Relaxed surfaces of MnCo5Ga2 (I4/mmm)

Miller indices refer to the conventional cell with roughly a = 4.1 Å, c = 11.4 Å. A slab's termination, or an adsorbate's site, needn't be the most stable one. Unless it was free, the lattice is the bulk crystal's, which may come from another functional.

A (100) slab (25 Co, 10 Ga and 5 Mn atoms, net moment 49.4 μB), relaxed in RPBE:
40
Lattice="4.1149 0 0 0 11.469 0 0 0 22.5098" pbc="T T F"
Ga 0 2.915 6.884
Ga 0 8.554 6.884
Mn 0 0 7.052
Co 2.057 4.358 7.204
Co 2.057 7.111 7.204
Co 2.057 1.523 7.279
Co 0 5.734 7.254
Co 2.057 9.946 7.279
Co 2.057 0 9.099
Co 0 1.386 9.166
Co 0 4.33 9.21
Mn 2.057 5.734 9.191
Co 0 7.139 9.21
Co 0 10.083 9.166
Ga 2.057 2.888 9.25
Ga 2.057 8.581 9.25
Mn 0 0 11.255
Co 2.057 1.358 11.255
Ga 0 2.825 11.255
Co 2.057 4.359 11.255
Co 0 5.734 11.255
Co 2.057 7.11 11.255
Ga 0 8.644 11.255
Co 2.057 10.111 11.255
Co 0 1.386 13.344
Ga 2.057 2.888 13.26
Co 0 4.33 13.3
Mn 2.057 5.734 13.319
Co 0 7.139 13.3
Ga 2.057 8.581 13.26
Co 0 10.083 13.344
Co 2.057 0 13.411
Co 2.057 1.523 15.231
Co 2.057 9.946 15.231
Co 2.057 4.358 15.306
Co 0 5.734 15.255
Co 2.057 7.111 15.306
Mn 0 0 15.458
Ga 0 2.915 15.626
Ga 0 8.554 15.626

A (100) slab with O added as an adsorbate (50 Co, 20 Ga, 10 Mn and 1 O atoms, net moment 99 μB), relaxed in RPBE with the first 48 atoms held:
81
Lattice="8.2298 0 0 0 11.469 0 0 0 22.5098" pbc="T T F"
Ga 0 2.915 5.634
Ga 4.115 2.915 5.634
Ga 0 8.554 5.634
Ga 4.115 8.554 5.634
Mn 0 0 5.802
Mn 4.115 0 5.802
Co 2.057 1.523 6.029
Co 6.172 1.523 6.029
Co 2.057 4.358 5.954
Co 6.172 4.358 5.954
Co 0 5.734 6.004
Co 4.115 5.734 6.004
Co 2.057 7.111 5.954
Co 6.172 7.111 5.954
Co 2.057 9.946 6.029
Co 6.172 9.946 6.029
Co 2.057 0 7.849
Co 6.172 0 7.849
Co 0 1.386 7.916
Co 4.115 1.386 7.916
Mn 2.057 5.734 7.941
Mn 6.172 5.734 7.941
Co 0 10.083 7.916
Co 4.115 10.083 7.916
Ga 2.057 2.888 8
Ga 6.172 2.888 8
Co 0 4.33 7.96
Co 4.115 4.33 7.96
Co 0 7.139 7.96
Co 4.115 7.139 7.96
Ga 2.057 8.581 8
Ga 6.172 8.581 8
Mn 0 0 10.005
Mn 4.115 0 10.005
Co 2.057 1.358 10.005
Co 6.172 1.358 10.005
Ga 0 2.825 10.005
Ga 4.115 2.825 10.005
Co 2.057 4.359 10.005
Co 6.172 4.359 10.005
Co 0 5.734 10.005
Co 4.115 5.734 10.005
Co 2.057 7.11 10.005
Co 6.172 7.11 10.005
Ga 0 8.644 10.005
Ga 4.115 8.644 10.005
Co 2.057 10.111 10.005
Co 6.172 10.111 10.005
Ga 2.048 2.872 12.038
Ga 6.16 2.888 12.011
Co 4.104 4.333 12.038
Co 8.22 4.33 12.043
Co 4.104 7.136 12.038
Co 8.22 7.139 12.043
Ga 2.048 8.597 12.038
Ga 6.16 8.581 12.011
Co 2.034 0 12.063
Co 4.095 1.384 12.113
Co 8.229 1.387 12.11
Mn 2.046 5.734 12.061
Mn 6.166 5.734 12.058
Co 4.095 10.085 12.113
Co 8.229 10.082 12.11
Co 6.158 0 12.162
Co 6.153 1.526 13.987
Co 2.046 4.347 14.047
Co 0.001 5.734 14.003
Co 4.102 5.734 13.999
Co 2.046 7.122 14.047
Co 6.153 9.943 13.987
Co 2.061 1.492 14.075
Co 6.178 4.369 14.05
Co 6.178 7.1 14.05
Co 2.061 9.977 14.075
Mn 4.141 0 14.225
Mn 8.165 0 14.242
Ga 8.222 2.913 14.375
Ga 4.121 2.963 14.355
Ga 4.121 8.506 14.355
Ga 8.222 8.556 14.375
O 2.52 0 15.167

A (100) slab with O added as an adsorbate (50 Co, 20 Ga, 10 Mn and 1 O atoms, net moment 99.4 μB), relaxed in RPBE with the first 48 atoms held:
81
Lattice="8.2298 0 0 0 11.469 0 0 0 22.5098" pbc="T T F"
Ga 0 2.915 5.634
Ga 4.115 2.915 5.634
Ga 0 8.554 5.634
Ga 4.115 8.554 5.634
Mn 0 0 5.802
Mn 4.115 0 5.802
Co 2.057 1.523 6.029
Co 6.172 1.523 6.029
Co 2.057 4.358 5.954
Co 6.172 4.358 5.954
Co 0 5.734 6.004
Co 4.115 5.734 6.004
Co 2.057 7.111 5.954
Co 6.172 7.111 5.954
Co 2.057 9.946 6.029
Co 6.172 9.946 6.029
Co 2.057 0 7.849
Co 6.172 0 7.849
Co 0 1.386 7.916
Co 4.115 1.386 7.916
Mn 2.057 5.734 7.941
Mn 6.172 5.734 7.941
Co 0 10.083 7.916
Co 4.115 10.083 7.916
Ga 2.057 2.888 8
Ga 6.172 2.888 8
Co 0 4.33 7.96
Co 4.115 4.33 7.96
Co 0 7.139 7.96
Co 4.115 7.139 7.96
Ga 2.057 8.581 8
Ga 6.172 8.581 8
Mn 0 0 10.005
Mn 4.115 0 10.005
Co 2.057 1.358 10.005
Co 6.172 1.358 10.005
Ga 0 2.825 10.005
Ga 4.115 2.825 10.005
Co 2.057 4.359 10.005
Co 6.172 4.359 10.005
Co 0 5.734 10.005
Co 4.115 5.734 10.005
Co 2.057 7.11 10.005
Co 6.172 7.11 10.005
Ga 0 8.644 10.005
Ga 4.115 8.644 10.005
Co 2.057 10.111 10.005
Co 6.172 10.111 10.005
Ga 2.057 2.895 12.003
Ga 6.172 2.871 12.031
Co 4.122 4.333 12.039
Co 8.223 4.333 12.039
Co 4.122 7.136 12.039
Co 8.223 7.136 12.039
Ga 2.057 8.574 12.003
Ga 6.172 8.598 12.031
Co 2.057 0 12.06
Co 0.023 1.384 12.122
Co 4.092 1.384 12.122
Mn 2.057 5.734 12.058
Mn 6.172 5.734 12.053
Co 0.023 10.085 12.122
Co 4.092 10.085 12.122
Co 6.172 0 12.183
Co 6.172 1.461 14.01
Co 6.172 4.388 14.043
Co 0.016 5.734 13.998
Co 4.099 5.734 13.998
Co 6.172 7.081 14.043
Co 6.172 10.008 14.01
Co 2.057 1.675 14.055
Co 2.057 4.349 14.053
Co 2.057 7.12 14.053
Co 2.057 9.794 14.055
Mn 0.111 0 14.286
Mn 4.004 0 14.286
Ga 4.165 2.952 14.376
Ga 8.18 2.952 14.376
Ga 4.165 8.517 14.376
Ga 8.18 8.517 14.376
O 2.057 0 15

A (100) slab (50 Co, 20 Ga and 10 Mn atoms, net moment 98.9 μB), relaxed in RPBE with the first 48 atoms held:
80
Lattice="8.2298 0 0 0 11.469 0 0 0 22.5098" pbc="T T F"
Ga 0 2.915 5.634
Ga 4.115 2.915 5.634
Ga 0 8.554 5.634
Ga 4.115 8.554 5.634
Mn 0 0 5.802
Mn 4.115 0 5.802
Co 2.057 1.523 6.029
Co 6.172 1.523 6.029
Co 2.057 4.358 5.954
Co 6.172 4.358 5.954
Co 0 5.734 6.004
Co 4.115 5.734 6.004
Co 2.057 7.111 5.954
Co 6.172 7.111 5.954
Co 2.057 9.946 6.029
Co 6.172 9.946 6.029
Co 2.057 0 7.849
Co 6.172 0 7.849
Co 0 1.386 7.916
Co 4.115 1.386 7.916
Mn 2.057 5.734 7.941
Mn 6.172 5.734 7.941
Co 0 10.083 7.916
Co 4.115 10.083 7.916
Ga 2.057 2.888 8
Ga 6.172 2.888 8
Co 0 4.33 7.96
Co 4.115 4.33 7.96
Co 0 7.139 7.96
Co 4.115 7.139 7.96
Ga 2.057 8.581 8
Ga 6.172 8.581 8
Mn 0 0 10.005
Mn 4.115 0 10.005
Co 2.057 1.358 10.005
Co 6.172 1.358 10.005
Ga 0 2.825 10.005
Ga 4.115 2.825 10.005
Co 2.057 4.359 10.005
Co 6.172 4.359 10.005
Co 0 5.734 10.005
Co 4.115 5.734 10.005
Co 2.057 7.11 10.005
Co 6.172 7.11 10.005
Ga 0 8.644 10.005
Ga 4.115 8.644 10.005
Co 2.057 10.111 10.005
Co 6.172 10.111 10.005
Ga 2.057 2.888 12.008
Ga 6.172 2.887 12.011
Ga 2.057 8.581 12.008
Ga 6.172 8.582 12.011
Co 0.001 1.387 12.095
Co 4.114 1.387 12.095
Co 0 4.33 12.051
Co 4.115 4.33 12.051
Mn 2.057 5.734 12.069
Mn 6.172 5.734 12.068
Co 0 7.139 12.051
Co 4.115 7.139 12.051
Co 0.001 10.082 12.095
Co 4.114 10.082 12.095
Co 2.057 0 12.162
Co 6.172 0 12.158
Co 2.057 1.527 13.977
Co 6.172 1.517 13.98
Co 0.002 5.734 14.005
Co 4.113 5.734 14.005
Co 2.057 9.942 13.977
Co 6.172 9.952 13.98
Co 2.057 4.353 14.056
Co 6.172 4.355 14.056
Co 2.057 7.116 14.056
Co 6.172 7.114 14.056
Mn 0.002 0 14.207
Mn 4.113 0 14.207
Ga 4.118 2.915 14.382
Ga 8.227 2.915 14.382
Ga 4.118 8.554 14.382
Ga 8.227 8.554 14.382

A (114) slab (30 Co, 12 Ga and 6 Mn atoms, net moment 65.3 μB), relaxed in r2SCAN:
48
Lattice="5.7462 0 0 2.8731 8.0434 0 0 0 24.3927" pbc="T T F"
Mn 0 -0.001 7.071
Ga 2.873 4.034 7.097
Ga 5.746 3.963 7.105
Co 1.507 1.972 7.153
Co 4.239 1.972 7.153
Co 4.344 6.017 7.213
Co 7.149 6.017 7.213
Co 5.746 8.034 7.344
Ga 5.746 1.965 9.139
Co 2.873 5.978 9.128
Ga 2.873 1.976 9.205
Co 4.317 4.005 9.233
Co 7.175 4.005 9.233
Mn 5.746 5.99 9.18
Co 4.271 7.964 9.173
Co 7.221 7.964 9.173
Co 1.431 1.952 11.217
Co 4.315 1.952 11.217
Mn 2.873 3.94 11.194
Co 5.746 3.938 11.193
Co 4.309 5.918 11.161
Co 7.184 5.918 11.161
Ga 5.746 7.949 11.184
Ga 2.873 7.956 11.215
Co 2.873 1.885 13.199
Mn 5.746 1.884 13.199
Co 1.442 3.872 13.176
Co 4.304 3.872 13.176
Ga 2.873 5.911 13.177
Ga 5.746 5.919 13.209
Co 4.309 7.949 13.232
Co 7.184 7.949 13.232
Co 1.444 1.819 15.16
Co 4.302 1.819 15.16
Ga 5.746 3.848 15.188
Co 4.271 5.903 15.22
Co 7.221 5.903 15.22
Mn 5.746 7.878 15.213
Ga 2.873 3.859 15.254
Co 2.873 7.89 15.265
Co 5.746 5.833 17.048
Co 4.38 3.852 17.239
Co 7.112 3.852 17.239
Co 4.344 7.85 17.179
Co 7.149 7.85 17.179
Ga 5.746 1.79 17.296
Ga 2.873 1.861 17.288
Mn 2.873 5.824 17.322

A (100) slab (30 Co, 12 Ga and 6 Mn atoms, net moment 64.5 μB), relaxed in r2SCAN:
48
Lattice="4.0632 0 0 0 11.2564 0 0 0 24.438" pbc="T T F"
Ga 0 2.886 6.937
Ga 0 8.371 6.937
Mn 0 0 7.038
Co 2.032 4.298 7.16
Co 2.032 6.958 7.16
Co 2.032 1.501 7.266
Co 0 5.628 7.287
Co 2.032 9.755 7.266
Co 2.032 0 9.086
Co 0 1.375 9.116
Co 0 9.881 9.116
Ga 2.032 2.852 9.227
Co 0 4.252 9.207
Mn 2.032 5.628 9.18
Co 0 7.005 9.207
Ga 2.032 8.404 9.227
Mn 0 0 11.14
Co 2.032 1.361 11.199
Ga 0 2.794 11.205
Co 2.032 4.278 11.233
Co 0 5.628 11.232
Co 2.032 6.979 11.233
Ga 0 8.463 11.205
Co 2.032 9.895 11.199
Co 2.032 0 13.206
Co 0 1.351 13.205
Ga 2.032 2.835 13.233
Co 0 4.267 13.239
Co 0 6.99 13.239
Ga 2.032 8.422 13.233
Co 0 9.906 13.205
Mn 2.032 5.628 13.298
Co 2.032 1.376 15.231
Ga 0 2.776 15.211
Ga 0 8.48 15.211
Co 2.032 9.88 15.231
Mn 0 0 15.258
Co 2.032 4.253 15.322
Co 2.032 7.004 15.322
Co 0 5.628 15.352
Co 2.032 0 17.151
Co 0 4.127 17.172
Co 0 7.13 17.172
Co 0 1.33 17.278
Co 0 9.926 17.278
Mn 2.032 5.628 17.4
Ga 2.032 2.743 17.501
Ga 2.032 8.514 17.501

A (001) slab (10 Co, 4 Ga and 2 Mn atoms, net moment 21.1 μB), relaxed in r2SCAN:
16
Lattice="4.0632 0 0 0 4.0632 0 0 0 25.5187" pbc="T T F"
Ga 0 0 7.289
Co 2.032 0 8.588
Co 0 2.032 8.588
Co 2.032 2.032 9.909
Mn 0 0 9.972
Co 2.032 0 11.317
Co 0 2.032 11.317
Ga 0 0 12.762
Ga 2.032 2.032 12.757
Co 2.032 0 14.202
Co 0 2.032 14.202
Mn 2.032 2.032 15.547
Co 0 0 15.61
Co 2.032 0 16.93
Co 0 2.032 16.93
Ga 2.032 2.032 18.23

A (112) slab (40 Co, 16 Ga and 8 Mn atoms, net moment 92.6 μB), relaxed in r2SCAN:
64
Lattice="5.7462 0 0 0 12.6383 0 0 0 24.5159" pbc="T T F"
Mn 2.873 5.034 7.106
Co 0 4.929 7.39
Co 1.453 3.1 7.845
Co 4.293 3.1 7.845
Co 1.536 9.642 7.915
Co 4.21 9.642 7.915
Ga 0 1.109 8.336
Ga 2.873 1.146 8.29
Ga 2.873 7.549 8.323
Ga 0 7.578 8.306
Co 1.535 11.813 8.94
Co 4.212 11.813 8.94
Co 1.46 5.646 9.027
Co 4.286 5.646 9.027
Mn 0 3.712 9.703
Co 2.873 3.701 9.686
Mn 0 10.036 9.748
Co 2.873 10.015 9.826
Co 1.436 1.831 10.336
Co 4.31 1.831 10.336
Co 1.426 8.159 10.372
Co 4.32 8.159 10.372
Ga 0 12.51 10.88
Ga 2.873 12.535 10.94
Ga 0 6.209 10.97
Ga 2.873 6.229 10.984
Co 1.439 4.273 11.594
Co 4.308 4.273 11.594
Co 1.423 10.614 11.654
Co 4.324 10.614 11.654
Co 0 2.396 12.23
Mn 2.873 2.399 12.234
Co 0 8.723 12.286
Mn 2.873 8.721 12.282
Co 1.423 0.505 12.862
Co 4.324 0.505 12.862
Co 1.439 6.846 12.922
Co 4.308 6.846 12.922
Ga 0 4.91 13.546
Ga 2.873 4.89 13.532
Ga 0 11.248 13.636
Ga 2.873 11.223 13.576
Co 1.426 2.961 14.144
Co 4.32 2.961 14.144
Co 1.436 9.288 14.18
Co 4.31 9.288 14.18
Co 2.873 1.104 14.689
Mn 0 1.084 14.768
Mn 0 7.407 14.813
Co 2.873 7.418 14.83
Co 1.46 5.473 15.489
Co 4.286 5.473 15.489
Co 1.535 11.944 15.576
Co 4.212 11.944 15.576
Ga 0 3.542 16.21
Ga 2.873 3.571 16.193
Ga 0 10.011 16.18
Ga 2.873 9.973 16.226
Co 1.536 1.477 16.601
Co 4.21 1.477 16.601
Co 1.453 8.019 16.671
Co 4.293 8.019 16.671
Co 0 6.19 17.126
Mn 2.873 6.086 17.41

A (113) slab (45 Co, 18 Ga and 9 Mn atoms, net moment 101.4 μB), relaxed in r2SCAN with the first 28 atoms held:
72
Lattice="5.7462 0 0 2.8731 14.1774 0 0 0 24.2343" pbc="T T F"
Mn 2.873 0.975 10.251
Co 5.746 0.975 10.251
Co 4.31 13.196 10.562
Co 7.183 13.196 10.562
Ga 2.873 11.179 10.826
Ga 5.746 11.164 10.816
Co 4.31 9.147 11.08
Co 7.183 9.147 11.08
Mn 2.873 7.19 11.391
Co 5.746 7.19 11.391
Co 1.437 5.234 11.702
Co 4.31 5.234 11.702
Ga 2.873 3.202 11.956
Ga 5.746 3.216 11.967
Co 1.437 1.185 12.221
Co 4.31 1.185 12.221
Mn 2.873 13.406 12.532
Co 5.746 13.406 12.532
Co 4.31 11.449 12.843
Co 7.183 11.449 12.843
Ga 2.873 9.418 13.097
Ga 5.746 9.432 13.108
Co 4.31 7.401 13.362
Co 7.183 7.401 13.362
Co 2.873 5.444 13.673
Mn 5.746 5.444 13.673
Co 1.437 3.487 13.983
Co 4.31 3.487 13.983
Ga 2.873 6.677 7.295
Ga 5.746 6.698 7.335
Co 4.184 8.819 7.278
Co 7.308 8.82 7.278
Co 1.487 4.692 7.675
Co 4.259 4.692 7.675
Mn 5.746 2.723 7.88
Co 2.874 2.745 8.136
Co 1.467 0.747 8.292
Co 4.278 0.747 8.291
Ga 2.873 12.961 8.448
Ga 5.746 12.875 8.501
Co 4.214 10.861 8.678
Co 7.278 10.86 8.678
Mn 5.746 8.946 9.117
Co 2.873 8.905 9.181
Co 1.424 6.978 9.432
Co 4.322 6.978 9.431
Ga 5.746 4.948 9.648
Ga 2.873 4.962 9.698
Co 1.402 2.932 9.963
Co 4.344 2.932 9.963
Ga 5.746 1.45 14.218
Ga 2.873 1.477 14.267
Co 4.316 13.617 14.489
Co 7.177 13.617 14.489
Co 2.873 11.682 14.821
Mn 5.746 11.661 14.807
Co 4.277 9.654 15.128
Co 7.216 9.653 15.127
Ga 5.746 7.665 15.441
Ga 2.873 7.629 15.452
Co 1.417 5.647 15.636
Co 4.329 5.647 15.636
Co 5.746 3.696 15.84
Mn 2.873 3.683 16.053
Co 1.377 1.735 16.233
Co 4.369 1.734 16.233
Ga 2.874 13.936 16.618
Ga 5.746 13.966 16.593
Co 4.299 11.937 16.744
Co 7.194 11.938 16.744
Co 5.746 10.059 16.876
Mn 2.873 9.903 17.131

A (217) slab (45 Co, 18 Ga and 9 Mn atoms, net moment 100.3 μB), relaxed in r2SCAN with the first 27 atoms held:
72
Lattice="8.5411 0 0 -0.9665 9.034 0 0 0 24.9358" pbc="T T F"
Ga -0.084 5.473 10.445
Co 6.058 6.131 10.57
Mn 3.709 6.793 10.753
Co 1.36 7.455 10.935
Ga 7.502 8.113 11.06
Co 5.091 8.768 11.172
Co 3.709 0.397 11.355
Co 1.36 1.059 11.537
Ga 7.49 1.715 11.649
Co 5.091 2.372 11.775
Mn 2.742 3.035 11.957
Co 0.393 3.697 12.139
Ga 6.535 4.354 12.265
Co 4.125 5.01 12.377
Co 1.776 5.672 12.559
Co -0.573 6.335 12.741
Ga 5.557 6.991 12.853
Co 3.158 7.648 12.979
Mn 0.809 8.31 13.161
Co 7.001 8.973 13.343
Ga 5.569 0.596 13.469
Co 3.158 1.252 13.581
Co 0.809 1.914 13.763
Co 7.001 2.577 13.946
Ga 4.591 3.232 14.058
Co 2.192 3.889 14.183
Mn -0.157 4.552 14.365
Mn 7.522 8.981 7.138
Co 6.127 0.688 7.436
Ga 3.773 1.336 7.43
Co 1.379 2.058 7.711
Co 7.554 2.609 7.894
Co 5.234 3.276 7.927
Ga 2.885 4.016 7.952
Co 0.475 4.564 8.184
Mn 6.621 5.34 8.208
Co 4.242 5.994 8.537
Ga 1.831 6.597 8.581
Co -0.537 7.25 8.855
Co 5.662 7.898 8.92
Co 3.32 8.537 9.062
Ga 1.892 0.151 9.189
Co 8.048 0.833 9.366
Mn 5.644 1.523 9.571
Co 3.259 2.168 9.744
Ga 0.877 2.85 9.936
Co 6.997 3.545 9.972
Co 4.658 4.17 10.104
Co 2.313 4.81 10.34
Co 6.014 5.244 14.556
Ga 3.612 5.87 14.68
Co 1.216 6.528 14.763
Co 7.434 7.177 15.007
Co 5.08 7.818 15.134
Ga 2.672 8.501 15.198
Co 1.255 0.137 15.367
Mn 7.425 0.79 15.549
Co 5.034 1.519 15.915
Ga 2.622 2.156 15.937
Co 0.238 2.809 16.07
Co 6.445 3.473 16.106
Co 4.093 4.057 16.279
Ga 1.71 4.78 16.548
Co 7.845 5.377 16.589
Mn 5.441 6.024 16.902
Co 3.073 6.815 16.923
Ga 0.677 7.343 17.151
Co 6.859 8.059 17.178
Co 4.554 8.632 17.205
Co 3.183 0.279 17.402
Co 6.83 1.646 17.639
Ga 0.722 0.974 17.688

A (213) slab (35 Co, 14 Ga and 7 Mn atoms, net moment 78.2 μB), relaxed in r2SCAN with the first 22 atoms held:
56
Lattice="6.3191 0 0 1.3063 8.9912 0 0 0 25.5051" pbc="T T F"
Ga 1.192 7.172 10.593
Co 5.575 5.617 10.783
Mn 3.706 4.052 11.006
Co 1.838 2.487 11.229
Ga 6.221 0.932 11.418
Co 5.575 8.371 11.6
Co 3.706 6.806 11.823
Co 1.838 5.242 12.046
Ga 6.205 3.689 12.228
Co 4.269 2.134 12.418
Mn 2.4 0.569 12.641
Co 1.838 7.996 12.864
Ga 6.221 6.441 13.054
Co 4.269 4.888 13.236
Co 2.4 3.324 13.459
Co 0.532 1.759 13.682
Ga 4.899 0.206 13.864
Co 4.269 7.643 14.054
Mn 2.4 6.078 14.276
Co 6.851 4.513 14.499
Ga 4.914 2.958 14.689
Co 2.962 1.406 14.871
Ga 2.687 5.118 7.272
Co 4.579 6.719 7.278
Mn 5.016 2.085 7.682
Co 0.632 3.826 7.731
Co 3.1 0.405 8.011
Ga 2.467 7.864 8.065
Co 6.816 6.269 8.227
Co 4.938 4.749 8.561
Co 3.086 3.179 8.748
Ga 1.17 1.639 8.858
Co 5.592 0.072 9.111
Mn 5.012 7.552 9.405
Co 3.121 5.993 9.627
Co 5.579 2.85 9.943
Ga 1.235 4.438 9.889
Co 3.703 1.285 10.146
Co 3.129 8.732 10.421
Co 2.407 8.828 15.111
Co 6.838 7.284 15.337
Ga 4.875 5.694 15.399
Co 2.989 4.14 15.654
Mn 1.084 2.61 15.9
Co 5.503 0.999 16.122
Ga 4.909 8.482 16.431
Co 3.013 6.957 16.527
Co 1.166 5.379 16.743
Co 5.529 3.886 16.998
Ga 3.598 2.26 17.228
Co 1.618 0.706 17.321
Co 5.474 6.31 17.577
Mn 7.391 8.031 17.629
Ga 3.438 5.043 18.024
Co 6.101 1.929 18.115
Co 1.593 3.453 18.067

A (118) slab (45 Co, 18 Ga and 9 Mn atoms, net moment 101.1 μB), relaxed in r2SCAN:
72
Lattice="5.7462 0 0 2.8731 12.7966 0 0 0 25.5767" pbc="T T F"
Co 1.425 5.563 7.242
Co 4.322 5.563 7.242
Mn 2.873 7.529 7.69
Ga 2.873 1.256 7.757
Ga 5.746 1.308 7.751
Co 5.746 7.409 7.934
Co 1.469 3.154 8.345
Co 4.277 3.154 8.345
Co 4.384 9.383 8.369
Co 7.109 9.383 8.369
Ga 2.873 11.295 8.869
Ga 5.746 11.356 8.876
Co 2.873 4.987 8.988
Mn 5.746 4.969 9.064
Co 1.428 0.437 9.578
Co 4.318 0.437 9.578
Co 4.275 6.848 9.672
Co 7.218 6.848 9.672
Mn 2.873 2.384 10.212
Co 5.746 2.398 10.212
Ga 2.873 8.775 10.274
Ga 5.746 8.753 10.338
Co 1.438 4.249 10.879
Co 4.308 4.249 10.879
Co 4.31 10.69 10.907
Co 7.183 10.69 10.907
Mn 2.873 12.588 11.46
Co 5.746 12.579 11.475
Ga 2.873 6.166 11.602
Ga 5.746 6.17 11.573
Co 1.438 1.68 12.052
Co 4.308 1.68 12.052
Co 4.305 8.104 12.244
Co 7.188 8.104 12.244
Ga 2.873 3.603 12.784
Ga 5.746 3.613 12.793
Co 2.873 10.006 12.788
Mn 5.746 10.006 12.788
Co 4.305 11.909 13.333
Co 7.188 11.909 13.333
Co 1.435 5.537 13.525
Co 4.312 5.537 13.525
Ga 2.873 1.046 14.004
Ga 5.746 1.05 13.974
Mn 2.873 7.425 14.116
Co 5.746 7.434 14.102
Co 1.435 2.968 14.698
Co 4.311 2.968 14.698
Co 4.31 9.323 14.67
Co 7.183 9.323 14.67
Ga 5.746 11.26 15.239
Ga 2.873 11.238 15.303
Co 2.873 4.819 15.365
Mn 5.746 4.833 15.365
Co 1.401 0.368 15.905
Co 4.345 0.368 15.905
Co 4.301 6.779 15.998
Co 7.191 6.779 15.998
Mn 2.873 2.248 16.513
Co 5.746 2.229 16.589
Ga 2.873 8.718 16.708
Ga 5.746 8.657 16.701
Co 1.404 4.062 17.232
Co 4.343 4.062 17.232
Co 4.384 10.63 17.208
Co 7.109 10.63 17.208
Co 5.746 12.604 17.643
Ga 2.873 5.908 17.826
Ga 5.746 5.961 17.82
Mn 2.873 12.484 17.886
Co 1.448 1.654 18.335
Co 4.298 1.654 18.335

A (116) slab (35 Co, 14 Ga and 7 Mn atoms, net moment 78.5 μB), relaxed in r2SCAN:
56
Lattice="5.7462 0 0 0 10.2942 0 0 0 25.2611" pbc="T T F"
Ga 0 4.71 7.211
Co 1.496 6.572 7.625
Co 4.25 6.572 7.625
Mn 2.873 8.639 7.852
Co 0 8.495 8.082
Co 1.348 0.236 8.333
Co 4.398 0.236 8.333
Ga 2.873 2.182 8.619
Ga 0 2.281 8.583
Co 1.493 4.215 9.068
Co 4.253 4.215 9.068
Mn 0 6.17 9.492
Co 2.873 6.163 9.479
Co 1.475 8.112 9.874
Co 4.272 8.112 9.874
Ga 0 10.087 10.345
Ga 2.873 10.11 10.275
Co 1.43 1.795 10.684
Co 4.316 1.795 10.684
Co 0 3.737 11.012
Mn 2.873 3.749 11.029
Co 1.427 5.69 11.406
Co 4.32 5.69 11.406
Ga 0 7.682 11.849
Ga 2.873 7.68 11.885
Co 1.44 9.679 12.302
Co 4.306 9.679 12.302
Mn 0 1.343 12.631
Co 2.873 1.343 12.631
Co 1.44 3.301 12.959
Co 4.306 3.301 12.959
Ga 0 5.298 13.412
Ga 2.873 5.3 13.376
Co 1.427 7.29 13.855
Co 4.32 7.29 13.855
Co 0 9.243 14.249
Mn 2.873 9.232 14.232
Co 1.43 0.89 14.577
Co 4.316 0.89 14.577
Ga 0 2.893 14.916
Ga 2.873 2.87 14.986
Co 1.475 4.868 15.387
Co 4.272 4.868 15.387
Mn 0 6.81 15.769
Co 2.873 6.817 15.782
Co 1.493 8.765 16.193
Co 4.253 8.765 16.193
Ga 2.873 0.504 16.642
Ga 0 0.405 16.678
Co 1.348 2.45 16.928
Co 4.398 2.45 16.928
Co 0 4.485 17.179
Mn 2.873 4.341 17.409
Co 1.496 6.408 17.636
Co 4.25 6.408 17.636
Ga 0 8.27 18.05

A (116) slab (35 Co, 14 Ga and 7 Mn atoms, net moment 78.6 μB), relaxed in r2SCAN with the first 20 atoms held:
56
Lattice="5.7462 0 0 0 10.2942 0 0 0 24.855" pbc="T T F"
Co 1.437 1.8 10.717
Co 4.31 1.8 10.717
Co 0 3.749 11.075
Mn 2.873 3.749 11.075
Co 1.437 5.698 11.432
Co 4.31 5.698 11.432
Ga 0 7.688 11.853
Ga 2.873 7.698 11.867
Co 1.437 9.688 12.288
Co 4.31 9.688 12.288
Mn 0 1.343 12.645
Co 2.873 1.343 12.645
Co 1.437 3.292 13.003
Co 4.31 3.292 13.003
Ga 0 5.292 13.438
Ga 2.873 5.282 13.423
Co 1.437 7.283 13.859
Co 4.31 7.283 13.859
Co 0 9.231 14.216
Mn 2.873 9.231 14.216
Ga 0 4.705 7.183
Ga 2.873 4.756 7.176
Co 1.397 6.635 7.593
Co 4.349 6.635 7.593
Mn 2.873 8.621 7.828
Co 0 8.547 8.088
Co 1.371 0.231 8.33
Co 4.375 0.231 8.33
Ga 0 2.23 8.633
Ga 2.873 2.183 8.628
Co 1.445 4.169 9.132
Co 4.301 4.169 9.132
Mn 0 6.163 9.515
Co 2.873 6.189 9.484
Co 1.474 8.108 9.874
Co 4.272 8.108 9.874
Ga 0 10.098 10.336
Ga 2.873 10.111 10.273
Co 1.432 0.894 14.57
Co 4.315 0.894 14.57
Ga 0 2.872 14.955
Ga 2.873 2.861 15.027
Co 1.469 4.853 15.41
Co 4.277 4.853 15.41
Mn 0 6.821 15.756
Co 2.873 6.822 15.836
Co 1.467 8.743 16.188
Co 4.279 8.743 16.188
Ga 0 0.38 16.648
Ga 2.873 0.493 16.618
Co 1.352 2.453 16.966
Co 4.394 2.453 16.966
Co 0 4.503 17.186
Mn 2.873 4.406 17.442
Co 1.416 6.437 17.633
Co 4.33 6.437 17.633
